Relaxed crystal structures

CuAlO2 (P63/mmc), relaxed in r2SCAN+U:
{"group": "P6_3/mmc", "cell": {"a": 2.845, "c": 11.335}, "sites": [["Cu", "2c", "1/3", "2/3", 0.25], ["Al", "2a", 0, 0, 0], ["O", "4f", "1/3", "2/3", 0.0849]]}

Cu4Si3O8 (R-3m), relaxed in r2SCAN+U:
{"group": "R-3m", "cell": {"a": 5.435, "c": 16.841}, "sites": [["Cu", "3a", 0, 0, 0], ["Cu", "9e", 0.5, 0, 0], ["Si", "9d", 0.5, 0, 0.5], ["O", "6c", 0, 0, 0.1093], ["O", "18h", 0.5138, 0.4862, 0.1117]]}

SiO2 (P42/mnm), relaxed in r2SCAN+U:
{"group": "P4_2/mnm", "cell": {"a": 4.185, "c": 2.669}, "sites": [["Si", "2a", 0, 0, 0], ["O", "4f", 0.3061, 0.3061, 0]]}

CuAlO2 (Pna21), relaxed in r2SCAN+U:
{"group": "Pna2_1", "cell": {"a": 5.279, "b": 6.447, "c": 5.202}, "sites": [["Al", "4a", 0.0786, 0.1239, 0], ["Cu", "4a", 0.4316, 0.1376, 0.5107], ["O", "4a", 0.3995, 0.1546, 0.9144], ["O", "4a", 0.0496, 0.0896, 0.3347]]}

CuAlO2 (P63/mmc), relaxed in r2SCAN+U:
{"group": "P6_3/mmc", "cell": {"a": 2.845, "c": 22.67}, "sites": [["Cu", "2a", 0, 0, 0], ["Cu", "2c", "1/3", "2/3", 0.25], ["Al", "4f", "1/3", "2/3", 0.625], ["O", "4e", 0, 0, 0.0825], ["O", "4f", "1/3", "2/3", 0.1675]]}
